Relaxed point defects in Be2Zn2MgTe5 (P-4m2)

Each is one defect in a periodic cell, named by the atoms that it adds and removes. Nearby atoms may have rearranged, and its site needn't be the most stable one. Unless it was free, the lattice is the bulk crystal's, which may come from another functional.

One interstitial H atom (Be24HMg12Te60Zn24, charge +1), loosely relaxed in r2SCAN:
121
Lattice="-8.4283 4.2141 0 -8.4283 -8.4283 0 4.2141 0 30.4599" pbc="T T T"
Be -8.415 -6.325 1.34
Be -12.63 -2.108 1.339
Be -8.413 -2.111 1.339
Be -4.203 -2.111 1.339
Be -8.415 2.105 1.34
Be -4.199 2.103 1.338
Te -10.52 -6.325 2.693
Te -6.307 -6.329 2.694
Te -10.521 -2.114 2.69
Te -6.307 -2.113 2.695
Te -2.094 -2.114 2.691
Te -6.305 2.101 2.69
Be -14.734 -4.223 4.042
Be -10.52 -4.22 4.043
Be -6.305 -4.222 4.041
Be -10.521 -0.008 4.038
Be -6.304 -0.005 4.04
Be -2.09 -0.007 4.038
Te -12.626 -4.223 5.392
Te -8.411 -4.223 5.39
Te -4.197 -4.22 5.388
Te -8.413 -0.011 5.382
Te -4.193 -0.008 5.386
Te 0.018 -0.009 5.39
Zn -8.408 -6.333 6.947
Zn -12.62 -2.113 6.945
Zn -8.409 -2.114 6.945
Zn -4.193 -2.114 6.944
Zn -8.41 2.093 6.942
Zn -4.187 2.095 6.948
Te -10.51 -6.334 8.542
Te -6.3 -6.324 8.532
Te -10.519 -2.094 8.53
Te -6.304 -2.088 8.524
Te -2.087 -2.116 8.524
Te -6.302 2.071 8.52
Zn -14.709 -4.243 10.031
Zn -6.292 -4.2 10.045
Zn -10.509 -4.206 10.052
Zn -10.505 0.008 10.09
Zn -6.3 -0.007 10.116
Zn -2.093 -0.023 10.082
Te -12.625 -4.269 11.642
Te -4.216 -4.163 11.653
Te -8.405 -4.132 11.656
Te 0.048 -0.07 11.65
Te -8.422 0.002 11.699
Te -4.187 -0.008 11.695
Mg -8.692 -6.318 13.163
Mg -12.709 -2.111 13.259
Mg -8.577 -2.075 13.484
Mg -4.283 -2.1 13.473
Mg -8.45 2.09 13.48
Mg -4.219 2.096 13.452
Te -10.498 -6.319 15.229
H -7.891 -6.33 15.175
Te -10.742 -2.102 15.214
Te -6.431 -2.101 15.212
Te -2.149 -2.104 15.219
Te -6.312 2.133 15.226
Te -6.178 -6.306 15.408
Mg -10.538 -4.185 17.008
Mg -2.117 -4.202 17.004
Mg -6.323 0.009 16.996
Mg -2.101 -0.03 17.017
Mg -6.295 -4.053 17.127
Mg 2.145 -0.122 17.142
Te -12.593 -4.216 18.819
Te -8.443 -4.195 18.775
Te -4.181 -4.194 18.809
Te -8.429 0.011 18.752
Te -4.216 0.009 18.755
Te -0.01 0.018 18.785
Zn -8.43 -6.298 20.368
Zn -4.213 -6.304 20.382
Zn -8.43 -2.077 20.357
Zn -4.207 -2.074 20.373
Zn -0.007 -2.106 20.357
Zn -4.198 2.085 20.375
Te -6.324 -6.317 21.917
Te -10.526 -2.094 21.923
Te -6.322 -2.099 21.91
Te -2.1 -2.098 21.923
Te -6.321 2.103 21.903
Te -2.098 2.104 21.93
Zn -10.53 -4.207 23.489
Zn -6.32 -4.206 23.485
Zn -2.105 -4.204 23.496
Zn -6.318 0.003 23.486
Zn -2.087 -0.003 23.502
Zn 2.113 -0.008 23.479
Te -12.639 -4.212 25.051
Te -8.425 -4.21 25.054
Te -4.216 -4.208 25.054
Te -8.423 0.004 25.055
Te -4.209 0.003 25.051
Te 0.016 0.001 25.059
Be -8.416 -6.318 26.402
Be -4.208 -6.319 26.398
Be -8.42 -2.104 26.402
Be -4.206 -2.103 26.402
Be 0.01 -2.106 26.404
Be -4.207 2.109 26.4
Te -10.528 -2.106 27.747
Te -2.098 2.108 27.747
Te -6.31 -6.319 27.752
Te -6.311 -2.106 27.75
Te -2.098 -2.106 27.751
Te -6.311 2.109 27.752
Be -10.525 -4.214 29.102
Be -6.313 -4.213 29.105
Be -2.099 -4.215 29.103
Be -6.31 0.001 29.104
Be -2.099 0.001 29.103
Be 2.117 0.001 29.105
Te -8.418 -0.001 30.449
Te -12.63 -4.216 30.451
Te -8.419 -4.215 30.454
Te -4.205 -4.217 30.452
Te -4.204 -0.001 30.454
Te 0.009 -0.004 30.451

One interstitial H atom (Be24HMg12Te60Zn24, charge -1), loosely relaxed in r2SCAN:
121
Lattice="-8.4283 4.2141 0 -8.4283 -8.4283 0 4.2141 0 30.4599" pbc="T T T"
Be -12.587 -2.106 1.349
Be -8.419 -2.121 1.29
Be -8.439 2.027 1.263
Be -4.202 -2.102 1.356
Be -4.208 2.119 1.362
Be -8.366 -7.111 1.868
H -8.292 -8.252 2.717
Te -6.217 -6.229 2.71
Te -10.491 -2.105 2.701
Te -6.311 -2.076 2.694
Te -2.103 -2.095 2.703
Te -6.36 2.092 2.659
Te -10.563 -6.35 2.756
Be -15.577 -4.133 3.532
Be -10.529 0.01 4.046
Be -10.489 -4.214 4.111
Be -6.28 -4.164 4.072
Be -6.349 0.022 4.062
Be -2.217 0.005 4.145
Te -12.549 -4.217 5.394
Te -8.36 -4.202 5.413
Te -4.175 -4.199 5.42
Te -8.431 0.015 5.419
Te -4.287 0.007 5.457
Te -0.135 0.02 5.516
Zn -12.556 -2.158 6.93
Zn -8.386 -6.273 7.019
Zn -8.392 -2.101 6.98
Zn -4.184 -2.108 6.99
Zn -8.39 2.1 7.014
Zn -4.117 2.178 6.957
Te -6.245 -6.313 8.547
Te -6.257 2.125 8.55
Te -10.486 -6.304 8.601
Te -10.489 -2.087 8.577
Te -6.289 -2.1 8.573
Te -2.08 -2.097 8.585
Zn -14.708 -4.201 10.104
Zn -10.485 -4.191 10.128
Zn -6.284 -4.217 10.111
Zn -10.49 0.01 10.13
Zn -6.272 0.023 10.106
Zn -2.059 0.013 10.132
Te -12.603 -4.189 11.704
Te -8.381 -4.198 11.713
Te -4.179 -4.198 11.705
Te -8.377 0.023 11.705
Te -4.176 0.021 11.708
Te 0.05 0.018 11.709
Mg -8.394 -6.303 13.463
Mg -12.611 -2.086 13.464
Mg -8.387 -2.085 13.455
Mg -4.183 -2.087 13.457
Mg -8.389 2.126 13.463
Mg -4.181 2.132 13.457
Te -10.505 -6.314 15.232
Te -6.289 -6.312 15.238
Te -10.498 -2.099 15.228
Te -6.288 -2.098 15.234
Te -2.075 -2.101 15.23
Te -6.286 2.116 15.236
Mg -10.519 -4.206 16.987
Mg -6.308 -4.205 16.991
Mg -2.092 -4.209 16.986
Mg -6.308 0.007 16.99
Mg -2.093 0.005 16.986
Mg 2.12 0.007 16.992
Te -12.628 -4.214 18.756
Te -8.416 -4.212 18.76
Te -4.2 -4.213 18.757
Te -8.417 0.001 18.759
Te -4.203 -0.002 18.755
Te 0.011 0 18.758
Zn -8.427 -6.32 20.328
Zn -4.215 -6.321 20.324
Zn -8.432 -2.105 20.33
Zn -4.217 -2.106 20.326
Zn -0.004 -2.106 20.328
Zn -4.213 2.104 20.323
Te -6.319 -6.328 21.892
Te -10.54 -2.116 21.893
Te -6.322 -2.117 21.892
Te -2.11 -2.114 21.892
Te -6.321 2.096 21.888
Te -2.108 2.099 21.89
Zn -10.533 -4.227 23.466
Zn -6.321 -4.224 23.47
Zn -2.114 -4.222 23.466
Zn -6.321 -0.01 23.466
Zn -2.107 -0.008 23.465
Zn 2.116 -0.013 23.46
Te -12.638 -4.21 25.038
Te -8.43 -4.212 25.034
Te -4.216 -4.215 25.04
Te -8.433 0.004 25.024
Te -4.215 0.003 25.035
Te 0.006 0.003 25.021
Be -8.411 -6.322 26.381
Be -4.213 -6.32 26.403
Be -8.439 -2.097 26.384
Be -4.218 -2.102 26.391
Be -0.007 -2.101 26.372
Be -4.209 2.111 26.386
Te -6.319 -6.304 27.743
Te -10.534 -2.096 27.745
Te -6.338 -2.094 27.715
Te -2.098 -2.097 27.722
Te -6.33 2.108 27.715
Te -2.086 2.104 27.721
Be -10.505 -4.216 29.086
Be -6.266 -4.17 29.118
Be -2.16 -4.182 29.127
Be -6.341 0 29.08
Be -2.104 0 29.088
Be 2.092 0.005 29.075
Te -4.219 -4.173 30.449
Te 0 -4.205 30.443
Te -4.229 -0.033 30.395
Te 0.003 0.011 30.447
Te -4.21 4.103 30.354
Te -8.406 -4.208 30.45

One interstitial H atom (Be24HMg12Te60Zn24, atomic moments summing to 0.6 μB), relaxed in r2SCAN:
121
Lattice="-8.4283 4.2141 0 -8.4283 -8.4283 0 4.2141 0 30.4599" pbc="T T T"
Te -12.651 -4.212 0.008
Te -8.435 -4.209 0.01
Te -4.224 -4.213 0.01
Te -8.434 0 0.008
Te -4.222 0.003 0.01
Te -0.009 0.001 0.014
Be -8.433 -6.318 1.362
Be -12.651 -2.108 1.363
Be -8.433 -2.105 1.366
Be -4.219 -2.106 1.362
Be -8.434 2.105 1.363
Be -4.22 2.11 1.363
Te -10.539 -6.325 2.713
Te -6.328 -6.323 2.718
Te -10.542 -2.112 2.714
Te -6.324 -2.112 2.717
Te -2.111 -2.109 2.715
Te -6.326 2.105 2.716
Be -14.751 -4.217 4.076
Be -10.538 -4.219 4.074
Be -6.325 -4.218 4.08
Be -10.539 -0.006 4.07
Be -6.325 -0.005 4.072
Be -2.108 -0.004 4.072
Te -12.642 -4.22 5.416
Te -8.432 -4.221 5.419
Te -4.213 -4.226 5.416
Te -8.434 -0.011 5.41
Te -4.213 -0.017 5.409
Te -0.002 -0.009 5.418
Zn -8.414 -6.331 6.995
Zn -12.634 -2.119 6.998
Zn -8.42 -2.112 6.992
Zn -4.208 -2.12 6.991
Zn -8.442 2.09 6.984
Zn -4.203 2.091 6.971
Te -6.32 2.055 8.526
Te -10.536 -6.319 8.557
Te -6.313 -6.332 8.567
Te -10.524 -2.102 8.567
Te -6.315 -2.119 8.559
Te -2.11 -2.125 8.572
Zn -14.755 -4.275 10.072
Zn -10.495 -4.211 10.123
Zn -6.313 -4.216 10.135
Zn -6.323 -0.025 10.14
Zn -2.148 0.002 10.116
Zn -10.541 -0.011 10.16
Te -0.006 -0.058 11.65
Te -12.649 -4.237 11.658
Te -8.412 -4.242 11.716
Te -4.226 -4.219 11.726
Te -8.427 -0.012 11.715
Te -4.223 0.006 11.716
H -6.263 -7.052 12.766
Mg -8.146 -6.388 13.446
Mg -12.901 -2.13 13.481
Mg -8.502 -2.128 13.481
Mg -4.239 -2.105 13.491
Mg -8.427 2.098 13.492
Mg -4.157 2.12 13.485
Te -10.414 -6.385 15.146
Te -10.659 -2.175 15.17
Te -2.12 -2.158 15.247
Te -6.375 -1.957 15.234
Te -6.288 2.274 15.227
Te -6.334 -6.114 15.514
Mg -10.535 -4.283 16.934
Mg -2.146 -4.302 16.97
Mg -2.114 -0.008 16.972
Mg -6.339 0.156 16.993
Mg -6.341 -3.929 17.144
Mg 2.096 0.087 17.085
Te -12.615 -4.208 18.778
Te -8.493 -4.167 18.809
Te -4.196 -4.173 18.816
Te -8.457 0.02 18.751
Te -4.226 0.027 18.759
Te -0.041 0.015 18.797
Zn -8.45 -6.298 20.349
Zn -4.234 -6.31 20.341
Zn -0.034 -2.103 20.342
Zn -4.23 2.123 20.347
Zn -8.471 -2.056 20.365
Zn -4.214 -2.062 20.366
Te -6.339 -6.313 21.917
Te -10.568 -2.078 21.941
Te -6.343 -2.089 21.915
Te -2.116 -2.078 21.945
Te -6.345 2.115 21.911
Te -2.127 2.126 21.928
Zn -10.554 -4.197 23.49
Zn -6.339 -4.202 23.478
Zn -2.13 -4.192 23.5
Zn -6.341 0.014 23.484
Zn -2.124 0.029 23.501
Zn 2.092 0.005 23.479
Te -12.661 -4.205 25.069
Te -8.445 -4.205 25.066
Te -4.238 -4.203 25.069
Te -8.444 0.011 25.069
Te -4.239 0.008 25.071
Te -0.013 0.007 25.067
Be -8.437 -6.314 26.408
Be -4.23 -6.313 26.41
Be -8.438 -2.099 26.408
Be -4.228 -2.1 26.413
Be -0.011 -2.099 26.412
Be -4.226 2.115 26.41
Te -6.334 -6.315 27.77
Te -10.546 -2.105 27.763
Te -6.332 -2.099 27.771
Te -2.118 -2.101 27.769
Te -6.332 2.114 27.768
Te -2.116 2.116 27.765
Be -10.547 -4.209 29.121
Be -6.329 -4.208 29.12
Be -2.117 -4.212 29.117
Be -6.331 0.007 29.122
Be -2.115 0.007 29.118
Be 2.098 0.005 29.121
